Relaxed structures from a DFT study of these cases:
- the sublimation Ga2(C7H17N2)2H4(s) → Ga2(C7H17N2)2H4(g) (C7H17N2 has SMILES CN(C)CC(C)(C)C[NH-]); molecular crystal, 2 formula units per primitive cell
- the sublimation 1/2 Ga2(C7H17N2)2H4(s) → GaC7H19N2(g) (C7H17N2 has SMILES CN(C)CC(C)(C)C[NH-]); molecular crystal, 2 formula units per primitive cell
- solid Ga2(C7H17N2)2H4 (C7H17N2 has SMILES CN(C)CC(C)(C)C[NH-]); molecular crystal, 2 formula units per primitive cell
- gaseous Ga2(C7H17N2)2H4 (C7H17N2 has SMILES CN(C)CC(C)(C)C[NH-]); 2 formula units per primitive cell
- gaseous GaC7H19N2, the monomer of Ga2(C7H17N2)2H4 (C7H17N2 has SMILES CN(C)CC(C)(C)C[NH-]); 2 formula units per primitive cell

They can include metastable forms, forms that only their symmetry keeps from distorting, and reference structures, such as a clean host or a free molecule. Many lattices were held, and may come from another functional.

The crystal (Ga2(C7H17N2)2H4), relaxed in rev-vdW-DF2 with the lattice free:
{"group": "P2_1/c", "cell": {"a": 11.972, "b": 6.177, "c": 15.842, "beta": 122.95}, "sites": [["C", "4e", 0.1264, 0.0818, 0.7927], ["C", "4e", 0.2255, 0.2087, 0.5701], ["C", "4e", 0.2314, 0.077, 0.3119], ["C", "4e", 0.3078, 0.1899, 0.9579], ["C", "4e", 0.3401, 0.1836, 0.553], ["C", "4e", 0.3698, 0.5568, 0.0498], ["C", "4e", 0.4638, 0.2083, 0.1423], ["Ga", "4e", 0.0699, 0.7033, 0.0226], ["H", "4e", 0.0368, 0.6365, 0.4348], ["H", "4e", 0.0392, 0.1398, 0.7213], ["H", "4e", 0.0926, 0.5337, 0.3271], ["H", "4e", 0.0933, 0.1187, 0.4252], ["H", "4e", 0.1435, 0.0274, 0.2392], ["H", "4e", 0.1797, 0.7491, 0.1359], ["H", "4e", 0.193, 0.5049, 0.275], ["H", "4e", 0.2089, 0.1162, 0.0736], ["H", "4e", 0.2576, 0.1405, 0.6446], ["H", "4e", 0.2754, 0.5684, 0.8585], ["H", "4e", 0.2821, 0.6446, 0.99], ["H", "4e", 0.2868, 0.0217, 0.9688], ["H", "4e", 0.3054, 0.1463, 0.2972], ["H", "4e", 0.3987, 0.1825, 0.9548], ["H", "4e", 0.4006, 0.6345, 0.1221], ["H", "4e", 0.4443, 0.0366, 0.1492], ["H", "4e", 0.4509, 0.7144, 0.3664], ["H", "4e", 0.4511, 0.5777, 0.0373], ["H", "4e", 0.4937, 0.2093, 0.7133], ["N", "4e", 0.0997, 0.1015, 0.4928], ["N", "4e", 0.1931, 0.2346, 0.3607]]}

A free molecule (14 C, 2 Ga, 38 H and 4 N atoms), relaxed in rev-vdW-DF2:
58
pbc="F F F"
H -0.117 3.332 2.847
H 0.379 4.513 1.611
H 1.017 4.655 3.28
H 3.331 4.586 2.202
H 2.529 4.392 0.608
H 3.721 3.189 1.153
H 0.117 -3.332 -2.847
H -0.379 -4.513 -1.611
H -1.017 -4.655 -3.28
H -3.331 -4.586 -2.202
H -2.529 -4.392 -0.608
H -3.721 -3.189 -1.153
H 2.188 0.071 4.888
H 3.17 -1.057 3.918
H 3.889 0.457 4.52
H 4.582 0.995 2.121
H 3.811 -0.51 1.559
H 3.371 1.041 0.814
H -2.188 -0.071 -4.888
H -3.17 1.057 -3.918
H -3.889 -0.457 -4.52
H -4.582 -0.995 -2.121
H -3.811 0.51 -1.559
H -3.371 -1.041 -0.814
H 3.216 2.624 3.64
H 1.522 2.223 3.979
H -3.216 -2.624 -3.64
H -1.522 -2.223 -3.979
H 0.459 0.217 3.148
H 1.363 -1.025 2.266
H -0.459 -0.217 -3.148
H -1.363 1.025 -2.266
H 0.948 1.585 1.04
H -0.948 -1.585 -1.04
H -1.888 1.723 0.3
H -1.86 -0.696 1.667
H 1.888 -1.723 -0.3
H 1.86 0.696 -1.667
N 1.829 3.066 2.082
N -1.829 -3.066 -2.082
C 0.726 3.936 2.482
C 2.908 3.846 1.484
C -0.726 -3.936 -2.482
C -2.908 -3.846 -1.484
C 2.969 0.008 4.112
C 3.634 0.558 1.766
C -2.969 -0.008 -4.112
C -3.634 -0.558 -1.766
C 2.291 2.204 3.186
C -2.291 -2.204 -3.186
C 2.535 0.72 2.823
C -2.535 -0.72 -2.823
C 1.215 0.066 2.351
C -1.215 -0.066 -2.351
N 0.708 0.579 1.06
N -0.708 -0.579 -1.06
Ga -1.253 0.331 0.65
Ga 1.253 -0.331 -0.65

A free molecule (14 C, 2 Ga, 38 H and 4 N atoms), relaxed in rev-vdW-DF2:
58
pbc="F F F"
H 3.626 -0.849 -0.314
H 3.483 -1.119 1.443
H 4.889 -0.208 0.797
H 4.225 1.716 2.329
H 2.957 0.57 2.882
H 2.499 2.195 2.344
H -4.593 -2.176 -2.661
H -4.11 -0.664 -1.82
H -3.232 -1.185 -3.277
H -1.658 -2.963 -3.176
H -1.406 -3.869 -1.664
H -2.913 -4.11 -2.601
H 3.102 2.876 -2.69
H 2.509 4.477 -2.176
H 4.131 3.932 -1.687
H 3.529 4.295 0.832
H 2.072 5.004 0.091
H 1.916 3.818 1.394
H -4.228 -2.437 2.322
H -2.685 -2.779 3.145
H -3.444 -4.025 2.124
H -1.256 -4.215 0.827
H -0.539 -2.938 1.846
H -0.516 -2.773 0.079
H 4.431 2.142 -0.077
H 3.443 1.161 -1.185
H -3.586 -3.779 -0.284
H -4.302 -2.167 -0.105
H 1.062 1.865 -1.772
H 0.525 3.482 -1.287
H -3.301 -0.434 1.251
H -1.818 -0.712 2.18
H 0.389 2.485 1.022
H -1.646 -0.766 -0.719
H 0.726 -0.445 1.979
H 1.194 -0.694 -0.819
H -2.009 2.011 -1.669
H -2.51 2.347 1.038
N 3.013 0.828 0.805
N -2.765 -2.26 -1.533
C 3.801 -0.4 0.674
C 3.185 1.362 2.155
C -3.728 -1.542 -2.362
C -2.158 -3.357 -2.278
C 3.095 3.6 -1.859
C 2.501 4.075 0.5
C -3.255 -2.944 2.217
C -1.119 -3.125 0.928
C 3.396 1.764 -0.263
C -3.343 -2.694 -0.247
C 2.494 2.981 -0.582
C -2.476 -2.414 1.004
C 1.044 2.573 -0.924
C -2.291 -0.891 1.196
N 0.267 1.945 0.16
N -1.473 -0.241 0.154
Ga 0.581 -0.034 0.47
Ga -1.724 1.703 -0.157

A free molecule (7 C, 1 Ga, 19 H and 2 N atoms), relaxed in rev-vdW-DF2:
29
pbc="F F F"
H 1.205 -1.098 -0.575
H 2.1 -2.652 -3.088
H 1.818 -0.09 -4.166
H 1.899 -0.555 2.269
H 1.278 -2.217 2.442
H 0.52 -0.886 3.37
H -1.658 -1.626 2.296
H -0.735 -2.875 1.397
H -1.735 -1.7 0.51
H 0.119 3.051 0.35
H -0.81 2.994 -1.17
H -1.629 2.703 0.385
H -2.49 0.451 -0.602
H -1.626 0.875 -2.102
H -1.313 -0.688 -1.326
H 1.729 1.355 -0.405
H 0.919 1.479 -1.978
H -1.241 0.671 1.67
H 0.488 1.071 1.632
N 1.324 -0.482 -1.386
N 0.089 -0.945 1.263
Ga 1.786 -1.134 -3.014
C 0.987 -1.157 2.395
C -1.069 -1.827 1.371
C -0.697 2.53 -0.178
C -1.523 0.371 -1.125
C 0.956 0.88 -1.049
C -0.289 0.472 1.126
C -0.403 1.028 -0.314

A free molecule (7 C, 1 Ga, 19 H and 2 N atoms), relaxed in rev-vdW-DF2:
29
pbc="F F F"
H 0.804 -2.268 -1.377
H 2.986 -1.703 0.801
H 2.987 0.7 -0.572
H 1.854 2.005 1.345
H 2.149 0.787 2.617
H 0.62 1.73 2.625
H -0.67 -0.452 2.571
H 0.971 -1.172 2.708
H -0.118 -1.702 1.407
H -2.287 0.704 -2.493
H -2.596 1.512 -0.939
H -1.211 2.014 -1.947
H -2.457 -0.816 0.357
H -2.455 -1.364 -1.336
H -1.219 -1.965 -0.219
H 0.676 0.52 -2.318
H -0.394 -0.805 -2.809
H -1.066 1.247 0.929
H 0.247 1.74 -0.168
N 1.151 -1.314 -1.457
N 0.765 0.206 1.132
Ga 2.315 -0.655 -0.147
C 1.38 1.247 1.981
C 0.197 -0.841 2.003
C -1.802 1.146 -1.609
C -1.805 -1.076 -0.493
C 0.155 -0.384 -1.942
C -0.261 0.862 0.264
C -0.914 0.099 -0.915
